Relaxed crystal structures

Ca3Be3Te2O12 (Ia-3d), relaxed in r2SCAN:
{"group": "Ia-3d", "cell": {"a": 11.928}, "sites": [["Ca", "24c", 0.125, 0, 0.25], ["Te", "16a", 0, 0, 0], ["Be", "24d", 0.375, 0, 0.25], ["O", "96h", 0.0352, 0.0465, 0.6508]]}

Ca3Lu2Si3O12 (Ia-3d), relaxed in r2SCAN:
{"group": "Ia-3d", "cell": {"a": 12.451}, "sites": [["Ca", "24c", 0.125, 0, 0.25], ["Lu", "16a", 0, 0, 0], ["Si", "24d", 0.375, 0, 0.25], ["O", "96h", 0.0411, 0.0531, 0.6625]]}

Ca3Al2Ge3O12 (I41/acd), relaxed in r2SCAN:
{"group": "I4_1/acd", "origin": 2, "cell": {"a": 12.118, "c": 12.09}, "sites": [["Ca", "16e", 0.1263, 0, 0.25], ["Ca", "8b", 0, 0.25, 0.125], ["Ge", "16c", 0, 0, 0], ["Al", "16e", 0.3757, 0, 0.25], ["Ge", "8a", 0, 0.25, 0.375], ["O", "32g", 0.031, 0.0452, 0.6457], ["O", "32g", 0.6451, 0.0334, 0.0446], ["O", "32g", 0.0499, 0.6497, 0.0327]]}

Ca3Al2Ge3O12 (C2), relaxed in r2SCAN:
{"group": "C2", "cell": {"a": 9.946, "b": 8.935, "c": 5.544, "beta": 105.19}, "sites": [["Ge", "2a", 0, 0.912, 0], ["Ca", "2b", 0, 0.0974, 0.5], ["Ca", "2a", 0, 0.3121, 0], ["Ca", "2b", 0, 0.6933, 0.5], ["Al", "4c", 0.2918, 0.1038, 0.9829], ["Ge", "4c", 0.2886, 0.9171, 0.4704], ["O", "4c", 0.1102, 0.0796, 0.9209], ["O", "4c", 0.1065, 0.9049, 0.3472], ["O", "4c", 0.3794, 0.2726, 0.0875], ["O", "4c", 0.3552, 0.7532, 0.6091], ["O", "4c", 0.3445, 0.0483, 0.7157], ["O", "4c", 0.3677, 0.979, 0.2367]]}
